Relaxed structures from a DFT study of interstitial O at the metastable form of the coincidence interface of Al-terminated θ-CuAl2(001) with Ta-terminated WC-type TaN(0001)

They can include metastable forms and reference structures, such as a clean host or a free molecule. Learned potentials proposed many of the starting structures, and made any amorphous part.

A slab (Al62Cu31N45OTa60), relaxed in r2SCAN with the first 48 atoms held:
199
Lattice="6.0007 6.0007 0 -12.0015 6.0007 0 0 0 35.87" pbc="T T F"
N 1.967 2.003 13.746
N -9.244 5.205 13.701
N -1.64 5.608 13.749
N 5.959 5.995 13.748
N -4.458 6.418 13.737
N -7.236 7.208 13.728
N -5.248 9.198 13.729
N -0.849 2.811 13.8
N -3.647 3.6 13.75
N 3.955 4.006 13.758
N -6.449 4.395 13.77
N 1.171 4.793 13.791
N 3.167 6.791 13.792
N 0.359 7.603 13.777
N -2.434 8.411 13.771
Ta -2.058 4.021 15.233
Ta -4.83 4.807 15.187
Ta -7.667 5.622 15.172
Ta -0.032 5.969 15.22
Ta -10.415 6.375 15.155
Ta -2.847 6.792 15.186
Ta 1.994 7.993 15.224
Ta -8.406 8.381 15.191
Ta -3.663 9.628 15.174
Ta -6.42 10.367 15.196
Ta -1.217 1.165 15.271
Ta 0.796 3.179 15.269
Ta 2.786 5.175 15.32
Ta -5.641 7.603 15.251
Ta -0.816 8.777 15.311
Cu -6.507 4.689 17.241
Cu -2.725 8.471 17.238
Cu -9.609 7.434 17.337
Cu -5.468 11.582 17.341
Cu -2.266 2.542 17.418
Cu -0.575 4.23 17.422
Al -4.4 3.554 17.631
Al -8.997 4.958 17.6
Al -4.42 6.395 17.588
Al -1.588 6.365 17.612
Al 1.157 6.792 17.597
Al -7.696 9.639 17.56
Al -7.13 7.01 17.697
Al -5.054 9.099 17.7
Al 0.059 1.906 17.804
Al 1.781 4.058 17.799
Al 3.898 6.176 17.794
Al -0.806 8.773 18.719
Ta -8.151 5.89 5.038
O -6.273 5.675 5.451
Ta -1.255 1.19 6.508
Ta -4.064 2.032 6.518
Ta 0.752 3.209 6.505
Ta -2.024 4.018 6.524
Ta -4.791 4.83 6.535
Ta 2.76 5.197 6.507
Ta -0.047 6.041 6.522
Ta -10.451 6.373 6.532
Ta -2.834 6.843 6.545
Ta -5.749 7.553 6.493
Ta -8.437 8.32 6.514
Ta -0.876 8.883 6.534
Ta -3.618 9.741 6.501
Ta -6.436 10.355 6.507
N 1.945 2.011 7.998
N -0.843 2.809 7.983
N -3.625 3.6 7.992
N 3.946 4.017 7.972
N -6.375 4.354 8.034
N 1.152 4.807 7.98
N -9.33 5.201 8.046
N -1.638 5.617 7.994
N 5.92 6.005 7.983
N -4.429 6.403 8
N 3.153 6.804 7.979
N -7.236 7.265 8.025
N 0.361 7.608 7.99
N -2.428 8.425 8
N -5.262 9.196 7.951
Ta -7.639 5.596 9.312
Ta -1.242 1.199 9.415
Ta 0.761 3.201 9.416
Ta -2.03 4 9.421
Ta -4.828 4.791 9.419
Ta 2.76 5.199 9.414
Ta -0.032 6.001 9.421
Ta -10.452 6.397 9.406
Ta -2.832 6.806 9.42
Ta -5.645 7.607 9.396
Ta 1.97 7.996 9.419
Ta -8.44 8.402 9.403
Ta -0.823 8.801 9.42
Ta -3.652 9.604 9.395
Ta -6.455 10.403 9.403
N -9.238 5.202 10.839
N -7.243 7.197 10.841
N 1.952 2.009 10.87
N -0.841 2.803 10.881
N -3.635 3.598 10.878
N 3.952 4.008 10.866
N -6.44 4.401 10.86
N 1.16 4.802 10.882
N -1.635 5.603 10.877
N 5.947 6.006 10.865
N -4.44 6.405 10.87
N 3.16 6.801 10.88
N 0.365 7.601 10.882
N -2.436 8.405 10.874
N -5.247 9.203 10.856
Ta -1.239 1.2 12.338
Ta 0.761 3.2 12.337
Ta -2.036 3.999 12.328
Ta -4.84 4.799 12.312
Ta 2.762 5.199 12.339
Ta -7.638 5.597 12.275
Ta -0.033 6 12.332
Ta -10.442 6.401 12.292
Ta -2.837 6.803 12.315
Ta -5.641 7.6 12.3
Ta 1.964 7.997 12.332
Ta -8.44 8.4 12.302
Ta -0.836 8.801 12.334
Ta -3.637 9.6 12.292
Ta -6.443 10.4 12.305
Cu -3.44 1.901 19.334
Cu -8.817 8.332 19.334
Cu -6.383 10.773 19.312
Cu -5.934 5.183 19.446
Cu 0.03 5.397 19.355
Cu -3.203 7.893 19.445
Al -1.932 3.877 19.853
Al -10.263 6.222 19.894
Al -1.143 1.064 20.355
Al 0.888 3.113 20.382
Al -8.297 4.273 20.608
Al -5.14 9.048 20.624
Al -5.156 3.085 20.742
Al 3.762 4.206 20.726
Al -3.87 5.84 20.714
Al 1.913 6.04 20.726
Al -7.064 7.112 20.652
Al -1.115 7.137 20.758
Cu -3.068 2.147 21.678
Cu -0.177 5.06 21.72
Cu -9.176 8.039 21.674
Cu -6.058 11.156 21.651
Cu -6.132 5.099 21.825
Cu -3.147 8.106 21.817
Al 0.827 1.16 22.883
Al -1.07 3.049 22.894
Al 1.882 4.123 22.933
Al 3.865 6.083 22.91
Al -7.062 9.035 22.899
Al -4.057 10.192 22.936
Al -4.059 4.171 23.007
Al -8.174 6.048 23
Al -2.196 6.052 23.031
Al -5.168 7.102 22.986
Al 0.798 7.158 22.969
Al -1.13 9.092 23.009
Cu -3.106 2.088 24.089
Cu -9.137 8.106 24.095
Cu -6.119 11.129 24.067
Cu -0.146 5.11 24.158
Cu -3.16 8.105 24.23
Cu -6.144 5.095 24.279
Al -5.243 9.08 25.148
Al -5.148 3.004 25.192
Al 3.831 4.137 25.189
Al -2.165 4.155 25.231
Al 1.896 6.047 25.238
Al -10.055 6.069 25.246
Al -1.064 1.147 25.272
Al 0.804 3.051 25.268
Al -7.127 7.137 25.307
Al -1.131 7.146 25.321
Al -8.221 4.123 25.441
Al -4.111 6.033 25.419
Cu -6.138 11.017 26.529
Cu -3.199 2.018 26.59
Cu -3.429 8.119 26.637
Cu -9.087 8.169 26.622
Cu -0.092 5.198 26.748
Cu -6.12 4.808 26.777
Al -1.13 3.01 27.513
Al -3.74 4.161 27.457
Al 0.335 7.828 27.504
Al 0.899 1.002 27.587
Al -8.127 6.075 27.592
Al -6.13 8.527 27.595
Cu 4.453 6.592 27.724
Al -4.118 10.372 27.718
Al -2.153 6.324 27.785
Al 1.382 3.577 27.931
Al 3.956 4.192 27.941
Al 2.106 6.077 28.018
Al -1.686 9.321 28.117
Al -4.869 6.336 28.217
Al -3.76 8.318 29.364

A slab (Al62Cu31N45OTa60), relaxed in r2SCAN with the first 48 atoms held:
199
Lattice="6.0007 6.0007 0 -12.0015 6.0007 0 0 0 35.87" pbc="T T F"
N 1.967 2.003 13.746
N -9.244 5.205 13.701
N -1.64 5.608 13.749
N 5.959 5.995 13.748
N -4.458 6.418 13.737
N -7.236 7.208 13.728
N -5.248 9.198 13.729
N -0.849 2.811 13.8
N -3.647 3.6 13.75
N 3.955 4.006 13.758
N -6.449 4.395 13.77
N 1.171 4.793 13.791
N 3.167 6.791 13.792
N 0.359 7.603 13.777
N -2.434 8.411 13.771
Ta -2.058 4.021 15.233
Ta -4.83 4.807 15.187
Ta -7.667 5.622 15.172
Ta -0.032 5.969 15.22
Ta -10.415 6.375 15.155
Ta -2.847 6.792 15.186
Ta 1.994 7.993 15.224
Ta -8.406 8.381 15.191
Ta -3.663 9.628 15.174
Ta -6.42 10.367 15.196
Ta -1.217 1.165 15.271
Ta 0.796 3.179 15.269
Ta 2.786 5.175 15.32
Ta -5.641 7.603 15.251
Ta -0.816 8.777 15.311
Cu -6.507 4.689 17.241
Cu -2.725 8.471 17.238
Cu -9.609 7.434 17.337
Cu -5.468 11.582 17.341
Cu -2.266 2.542 17.418
Cu -0.575 4.23 17.422
Al -4.4 3.554 17.631
Al -8.997 4.958 17.6
Al -4.42 6.395 17.588
Al -1.588 6.365 17.612
Al 1.157 6.792 17.597
Al -7.696 9.639 17.56
Al -7.13 7.01 17.697
Al -5.054 9.099 17.7
Al 0.059 1.906 17.804
Al 1.781 4.058 17.799
Al 3.898 6.176 17.794
Al -0.806 8.773 18.719
Ta -1.244 1.205 6.514
Ta 0.756 3.205 6.514
Ta -2.042 4.003 6.514
Ta -4.841 4.802 6.507
Ta 2.757 5.206 6.514
Ta -7.642 5.603 6.5
Ta -0.041 6.003 6.515
Ta -10.445 6.406 6.503
Ta -2.84 6.802 6.507
Ta -5.642 7.604 6.5
Ta 1.959 8.003 6.515
Ta -8.445 8.406 6.504
Ta -0.84 8.802 6.508
Ta -3.642 9.604 6.5
Ta -6.445 10.406 6.504
N 1.955 2.007 7.98
N -0.843 2.804 7.99
N -3.642 3.602 7.987
N 3.955 4.007 7.981
N -6.442 4.402 7.979
N 1.157 4.805 7.99
N -9.245 5.205 7.973
N -1.641 5.603 7.987
N 5.955 6.007 7.98
N -4.442 6.403 7.978
N 3.157 6.805 7.991
N -7.245 7.206 7.973
N 0.358 7.604 7.988
N -2.441 8.404 7.979
N -5.245 9.206 7.974
Ta -1.239 1.199 9.416
Ta 0.762 3.2 9.416
Ta -2.037 3.998 9.415
Ta -4.837 4.797 9.405
Ta 2.762 5.2 9.417
Ta -7.637 5.598 9.396
Ta -0.036 5.998 9.416
Ta -10.44 6.4 9.399
Ta -2.836 6.798 9.405
Ta -5.637 7.599 9.397
Ta 1.964 7.998 9.416
Ta -8.439 8.401 9.401
Ta -0.836 8.798 9.41
Ta -3.637 9.599 9.396
Ta -6.439 10.401 9.402
N -9.241 5.201 10.846
N 1.957 2.007 10.859
N -0.841 2.802 10.879
N -3.64 3.599 10.87
N 3.957 4.005 10.863
N -6.441 4.397 10.861
N 1.161 4.802 10.88
N -1.638 5.601 10.87
N 5.956 6.005 10.86
N -4.441 6.402 10.858
N 3.16 6.801 10.881
N -7.241 7.203 10.851
N 0.36 7.602 10.875
N -2.436 8.402 10.861
N -5.242 9.202 10.851
Ta -1.239 1.201 12.338
Ta 0.761 3.2 12.336
Ta -2.037 3.998 12.325
Ta -4.84 4.797 12.311
Ta 2.763 5.199 12.34
Ta -7.637 5.597 12.295
Ta -0.035 6 12.329
Ta -10.441 6.402 12.293
Ta -2.837 6.801 12.311
Ta -5.639 7.6 12.303
Ta 1.962 7.997 12.33
Ta -8.439 8.402 12.305
Ta -0.837 8.799 12.333
Ta -3.636 9.598 12.295
Ta -6.441 10.4 12.306
Cu -3.451 1.914 19.343
Cu 0.041 5.404 19.348
Cu -8.829 8.342 19.329
Cu -6.387 10.778 19.316
Cu -5.944 5.189 19.448
Cu -3.211 7.903 19.447
Al -1.922 3.876 19.834
Al -10.266 6.225 19.896
Al -1.16 1.076 20.356
Al 0.886 3.117 20.37
Al -8.301 4.283 20.607
Al -7.075 7.129 20.646
Al -5.139 9.06 20.633
Al 3.754 4.21 20.727
Al -3.877 5.85 20.716
Al 1.905 6.051 20.741
Al -5.174 3.092 20.759
Al -1.122 7.137 20.756
Cu -3.086 2.165 21.697
Cu -0.201 5.053 21.704
Cu -9.186 8.039 21.669
Cu -6.073 11.167 21.655
Cu -6.126 5.125 21.825
Cu -3.139 8.127 21.821
Al 0.812 1.162 22.88
Al -1.085 3.047 22.915
Al 1.859 4.121 22.917
Al 3.848 6.102 22.907
Al -7.06 9.042 22.911
Al -4.065 10.186 22.948
Al -4.088 4.182 23.044
Al -2.213 6.049 23.016
Al -8.185 6.053 22.991
Al -5.142 7.137 22.986
Al 0.775 7.182 22.962
Al -1.131 9.127 23.009
Cu -3.148 2.108 24.12
Cu -0.158 5.097 24.148
Cu -9.15 8.109 24.077
Cu -6.139 11.127 24.066
Cu -6.144 5.145 24.254
Cu -3.145 8.124 24.263
Al -2.21 4.118 25.24
Al 3.805 4.149 25.202
Al -10.05 6.024 25.216
Al 1.897 6.054 25.164
Al -1.095 7.152 25.218
Al -5.181 9.084 25.197
Al -1.12 1.145 25.283
Al 0.776 3.027 25.271
Al -5.186 3.073 25.301
Al -7.127 7.207 25.305
Al -4.083 6.094 25.436
Al -8.124 4.114 25.497
Cu -9.16 8.159 26.54
Cu -6.16 10.986 26.51
Cu -3.295 2.039 26.659
Cu -0.017 5.072 26.738
Cu -6.144 5.259 26.7
Cu -3 8.039 26.781
Al -1.184 2.968 27.542
Al -2.245 5.664 27.486
Al 0.16 7.462 27.46
Al 0.872 0.957 27.557
Al -8.262 6.156 27.554
Al -4.093 10.339 27.628
Cu 4.435 6.54 27.71
Al -5.998 8.456 27.669
Al -4.481 3.795 27.886
Al 3.996 4.039 27.942
Al 2.157 5.919 27.886
Al 1.385 3.458 27.996
Al -1.504 9.628 28.23
Al -4.602 6.345 28.309
O 0.086 8.837 28.635
Al -3.635 8.452 29.365

A slab (Al62Cu31N45OTa60), relaxed in r2SCAN with the first 48 atoms held:
199
Lattice="6.0007 6.0007 0 -12.0015 6.0007 0 0 0 35.87" pbc="T T F"
N 1.967 2.003 13.746
N -9.244 5.205 13.701
N -1.64 5.608 13.749
N 5.959 5.995 13.748
N -4.458 6.418 13.737
N -7.236 7.208 13.728
N -5.248 9.198 13.729
N -0.849 2.811 13.8
N -3.647 3.6 13.75
N 3.955 4.006 13.758
N -6.449 4.395 13.77
N 1.171 4.793 13.791
N 3.167 6.791 13.792
N 0.359 7.603 13.777
N -2.434 8.411 13.771
Ta -2.058 4.021 15.233
Ta -4.83 4.807 15.187
Ta -7.667 5.622 15.172
Ta -0.032 5.969 15.22
Ta -10.415 6.375 15.155
Ta -2.847 6.792 15.186
Ta 1.994 7.993 15.224
Ta -8.406 8.381 15.191
Ta -3.663 9.628 15.174
Ta -6.42 10.367 15.196
Ta -1.217 1.165 15.271
Ta 0.796 3.179 15.269
Ta 2.786 5.175 15.32
Ta -5.641 7.603 15.251
Ta -0.816 8.777 15.311
Cu -6.507 4.689 17.241
Cu -2.725 8.471 17.238
Cu -9.609 7.434 17.337
Cu -5.468 11.582 17.341
Cu -2.266 2.542 17.418
Cu -0.575 4.23 17.422
Al -4.4 3.554 17.631
Al -8.997 4.958 17.6
Al -4.42 6.395 17.588
Al -1.588 6.365 17.612
Al 1.157 6.792 17.597
Al -7.696 9.639 17.56
Al -7.13 7.01 17.697
Al -5.054 9.099 17.7
Al 0.059 1.906 17.804
Al 1.781 4.058 17.799
Al 3.898 6.176 17.794
Al -0.806 8.773 18.719
Ta -1.244 1.205 6.514
Ta 0.756 3.206 6.514
Ta -2.042 4.003 6.514
Ta -4.841 4.802 6.507
Ta 2.757 5.206 6.514
Ta -7.642 5.603 6.5
Ta -0.041 6.003 6.515
Ta -10.445 6.406 6.503
Ta -2.84 6.802 6.507
Ta -5.642 7.604 6.5
Ta 1.959 8.003 6.515
Ta -8.445 8.406 6.504
Ta -0.84 8.802 6.508
Ta -3.642 9.604 6.5
Ta -6.445 10.406 6.504
N 1.955 2.007 7.98
N -0.843 2.805 7.99
N -3.642 3.603 7.987
N 3.955 4.007 7.981
N -6.442 4.402 7.979
N 1.157 4.805 7.99
N -9.245 5.205 7.973
N -1.641 5.603 7.987
N 5.955 6.007 7.98
N -4.442 6.403 7.978
N 3.157 6.805 7.991
N -7.245 7.206 7.973
N 0.359 7.604 7.988
N -2.441 8.404 7.979
N -5.245 9.206 7.974
Ta -1.239 1.199 9.416
Ta 0.762 3.2 9.416
Ta -2.037 3.998 9.415
Ta -4.837 4.797 9.406
Ta 2.762 5.2 9.417
Ta -7.637 5.598 9.396
Ta -0.036 5.998 9.416
Ta -10.44 6.4 9.399
Ta -2.836 6.798 9.405
Ta -5.637 7.599 9.397
Ta 1.964 7.998 9.416
Ta -8.439 8.401 9.401
Ta -0.836 8.798 9.41
Ta -3.637 9.599 9.396
Ta -6.439 10.401 9.402
N -9.241 5.202 10.846
N 1.957 2.007 10.859
N -0.841 2.802 10.879
N -3.64 3.599 10.87
N 3.957 4.005 10.863
N -6.441 4.398 10.861
N 1.161 4.802 10.88
N -1.638 5.602 10.87
N 5.956 6.005 10.86
N -4.441 6.402 10.858
N 3.16 6.801 10.881
N -7.241 7.203 10.851
N 0.36 7.602 10.875
N -2.436 8.402 10.861
N -5.242 9.202 10.851
Ta -1.239 1.201 12.338
Ta 0.761 3.2 12.336
Ta -2.037 3.999 12.325
Ta -4.84 4.797 12.311
Ta 2.763 5.2 12.34
Ta -7.637 5.597 12.295
Ta -0.035 6 12.329
Ta -10.441 6.402 12.293
Ta -2.836 6.801 12.31
Ta -5.639 7.6 12.303
Ta 1.962 7.997 12.33
Ta -8.439 8.402 12.305
Ta -0.837 8.799 12.333
Ta -3.636 9.598 12.295
Ta -6.441 10.401 12.306
Cu -3.442 1.895 19.329
Cu -6.39 10.777 19.319
Cu -5.948 5.195 19.44
Cu 0.032 5.397 19.353
Cu -3.208 7.895 19.439
Cu -8.825 8.332 19.351
Al -1.932 3.874 19.843
Al -10.28 6.23 19.887
Al -1.151 1.059 20.361
Al 0.891 3.11 20.393
Al -8.301 4.272 20.609
Al -5.145 9.055 20.625
Al -5.155 3.086 20.731
Al -3.879 5.842 20.698
Al 1.922 6.032 20.723
Al -7.074 7.115 20.675
Al 3.77 4.196 20.753
Al -1.118 7.137 20.753
Cu -3.071 2.146 21.67
Cu -0.174 5.055 21.715
Cu -9.179 8.039 21.715
Cu -6.058 11.162 21.671
Cu -6.141 5.098 21.814
Cu -3.159 8.099 21.808
Al 0.836 1.151 22.942
Al -1.066 3.041 22.89
Al 3.859 6.073 22.925
Al -7.079 9.039 22.935
Al -4.06 10.194 22.94
Al 1.88 4.117 22.958
Al -4.064 4.173 22.984
Al -8.188 6.042 23.038
Al -2.205 6.052 23.019
Al -5.188 7.104 22.987
Al 0.784 7.152 22.95
Al -1.151 9.095 22.997
Cu -3.116 2.086 24.071
Cu -0.157 5.113 24.147
Cu -6.117 11.144 24.1
Cu -9.149 8.099 24.16
Cu -3.176 8.095 24.227
Cu -6.148 5.085 24.267
Al -5.173 2.964 25.125
Al -5.273 9.087 25.112
Al -2.165 4.14 25.209
Al 3.859 4.132 25.235
Al 1.892 6.037 25.224
Al -1.063 1.151 25.258
Al 0.789 3.066 25.276
Al -7.127 7.127 25.335
Al -1.171 7.116 25.325
Al -4.121 6.002 25.382
Al -10.102 6.117 25.431
Al -2.281 10.14 25.354
Cu -3.255 2.033 26.564
Cu -3.567 8.101 26.63
Cu -6.054 11.005 26.602
Cu -0.136 5.206 26.742
Cu -9.095 8.14 26.718
Cu -6.145 4.615 26.768
Al -3.687 4.201 27.445
Al -1.128 2.948 27.493
Al -8.142 5.948 27.529
Al 0.267 7.964 27.509
Cu 4.36 6.55 27.606
Al -5.988 8.67 27.63
Al -2.2 6.41 27.842
Al 1.349 3.602 27.918
Al 0.807 1.001 28.008
Al 3.938 4.191 27.962
Al 2.012 6.111 27.993
Al -1.926 9.347 28.041
Al -5.041 6.3 28.095
Al -4.276 10.551 28.682
O -10.73 6.053 29.381
Al -3.825 8.1 29.424

A slab (Al62Cu31N45OTa60), relaxed in r2SCAN with the first 48 atoms held:
199
Lattice="6.0007 6.0007 0 -12.0015 6.0007 0 0 0 35.87" pbc="T T F"
N 1.967 2.003 13.746
N -9.244 5.205 13.701
N -1.64 5.608 13.749
N 5.959 5.995 13.748
N -4.458 6.418 13.737
N -7.236 7.208 13.728
N -5.248 9.198 13.729
N -0.849 2.811 13.8
N -3.647 3.6 13.75
N 3.955 4.006 13.758
N -6.449 4.395 13.77
N 1.171 4.793 13.791
N 3.167 6.791 13.792
N 0.359 7.603 13.777
N -2.434 8.411 13.771
Ta -2.058 4.021 15.233
Ta -4.83 4.807 15.187
Ta -7.667 5.622 15.172
Ta -0.032 5.969 15.22
Ta -10.415 6.375 15.155
Ta -2.847 6.792 15.186
Ta 1.994 7.993 15.224
Ta -8.406 8.381 15.191
Ta -3.663 9.628 15.174
Ta -6.42 10.367 15.196
Ta -1.217 1.165 15.271
Ta 0.796 3.179 15.269
Ta 2.786 5.175 15.32
Ta -5.641 7.603 15.251
Ta -0.816 8.777 15.311
Cu -6.507 4.689 17.241
Cu -2.725 8.471 17.238
Cu -9.609 7.434 17.337
Cu -5.468 11.582 17.341
Cu -2.266 2.542 17.418
Cu -0.575 4.23 17.422
Al -4.4 3.554 17.631
Al -8.997 4.958 17.6
Al -4.42 6.395 17.588
Al -1.588 6.365 17.612
Al 1.157 6.792 17.597
Al -7.696 9.639 17.56
Al -7.13 7.01 17.697
Al -5.054 9.099 17.7
Al 0.059 1.906 17.804
Al 1.781 4.058 17.799
Al 3.898 6.176 17.794
Al -0.806 8.773 18.719
O 1.332 4.63 5.114
Ta -0.042 6.001 5.261
Ta -1.267 1.227 6.521
Ta 0.746 3.242 6.507
Ta -2.003 4.111 6.548
Ta -4.825 4.786 6.525
Ta 2.719 5.216 6.508
Ta -7.63 5.591 6.502
Ta -10.45 6.42 6.511
Ta -2.768 6.745 6.523
Ta -5.63 7.591 6.502
Ta 1.851 7.965 6.549
Ta -8.432 8.394 6.518
Ta -0.784 8.729 6.525
Ta -3.626 9.587 6.491
Ta -6.46 10.41 6.512
N 1.957 1.995 7.982
N -0.841 2.815 7.993
N -3.65 3.61 7.987
N 3.967 4.004 7.983
N -6.447 4.412 7.978
N 1.213 4.749 8.043
N -9.243 5.199 7.965
N 5.95 6.012 7.976
N -4.452 6.408 7.978
N 3.147 6.802 7.994
N -7.245 7.205 7.967
N -2.439 8.402 7.993
N -5.238 9.205 7.967
N -1.714 5.599 8.069
N 0.362 7.676 8.071
Ta -0.035 5.998 9.348
Ta -1.242 1.202 9.417
Ta 0.77 3.197 9.418
Ta -2.045 4.003 9.422
Ta -4.843 4.803 9.412
Ta 2.766 5.192 9.419
Ta -7.638 5.597 9.395
Ta -10.441 6.399 9.401
Ta -2.842 6.797 9.413
Ta -5.637 7.599 9.396
Ta 1.959 8.006 9.424
Ta -8.436 8.398 9.403
Ta -0.835 8.803 9.417
Ta -3.636 9.598 9.394
Ta -6.438 10.402 9.404
N -9.242 5.201 10.847
N 1.959 2.004 10.864
N -0.84 2.8 10.889
N -3.644 3.603 10.881
N 3.959 4.003 10.868
N -6.444 4.402 10.868
N 1.16 4.803 10.875
N -1.634 5.604 10.869
N 5.955 6.005 10.863
N -4.446 6.405 10.865
N 3.162 6.801 10.891
N -7.241 7.204 10.852
N 0.358 7.598 10.874
N -2.44 8.406 10.875
N -5.242 9.203 10.852
Ta -1.24 1.201 12.338
Ta 0.761 3.201 12.334
Ta -2.037 4 12.325
Ta -4.841 4.799 12.313
Ta 2.761 5.2 12.338
Ta -7.637 5.598 12.295
Ta -0.035 6 12.312
Ta -10.441 6.402 12.294
Ta -2.836 6.801 12.31
Ta -5.639 7.601 12.304
Ta 1.961 7.996 12.329
Ta -8.439 8.402 12.305
Ta -0.837 8.798 12.333
Ta -3.636 9.598 12.296
Ta -6.441 10.401 12.306
Cu -3.441 1.901 19.334
Cu -8.817 8.332 19.334
Cu -6.383 10.773 19.312
Cu -5.936 5.184 19.446
Cu 0.029 5.398 19.354
Cu -3.203 7.893 19.445
Al -1.932 3.877 19.853
Al -10.263 6.223 19.894
Al -1.143 1.064 20.355
Al 0.888 3.113 20.382
Al -8.297 4.273 20.608
Al -5.14 9.049 20.624
Al -5.156 3.085 20.742
Al 3.762 4.206 20.726
Al -3.871 5.84 20.713
Al 1.912 6.041 20.725
Al -7.064 7.112 20.653
Al -1.115 7.138 20.758
Cu -3.068 2.147 21.678
Cu -0.176 5.06 21.72
Cu -9.177 8.039 21.674
Cu -6.058 11.156 21.651
Cu -6.132 5.099 21.826
Cu -3.147 8.106 21.817
Al 0.827 1.16 22.883
Al -1.07 3.049 22.893
Al 1.882 4.123 22.933
Al 3.865 6.083 22.91
Al -7.062 9.035 22.9
Al -4.057 10.192 22.937
Al -4.059 4.171 23.006
Al -8.174 6.047 23
Al -2.196 6.052 23.03
Al -5.168 7.102 22.987
Al 0.799 7.158 22.968
Al -1.13 9.092 23.01
Cu -3.106 2.088 24.089
Cu -9.137 8.106 24.095
Cu -6.119 11.129 24.067
Cu -0.145 5.11 24.158
Cu -3.16 8.105 24.23
Cu -6.143 5.095 24.28
Al -5.243 9.08 25.147
Al -5.147 3.003 25.19
Al 3.831 4.137 25.189
Al -2.164 4.155 25.231
Al 1.896 6.048 25.237
Al -10.054 6.069 25.246
Al -1.063 1.147 25.272
Al 0.805 3.051 25.268
Al -7.127 7.138 25.306
Al -1.131 7.145 25.322
Al -8.221 4.123 25.442
Al -4.111 6.032 25.419
Cu -6.138 11.016 26.529
Cu -3.198 2.018 26.589
Cu -3.431 8.119 26.637
Cu -9.087 8.168 26.622
Cu -0.091 5.198 26.748
Cu -6.119 4.802 26.779
Al -1.129 3.009 27.513
Al -3.736 4.162 27.456
Al 0.336 7.83 27.503
Al 0.9 1.001 27.587
Al -8.122 6.075 27.592
Al -6.128 8.528 27.596
Cu 4.453 6.591 27.724
Al -4.116 10.374 27.718
Al -2.152 6.328 27.788
Al 1.383 3.577 27.93
Al 3.956 4.191 27.942
Al 2.107 6.077 28.017
Al -1.687 9.319 28.119
Al -4.87 6.335 28.216
Al -3.763 8.318 29.364
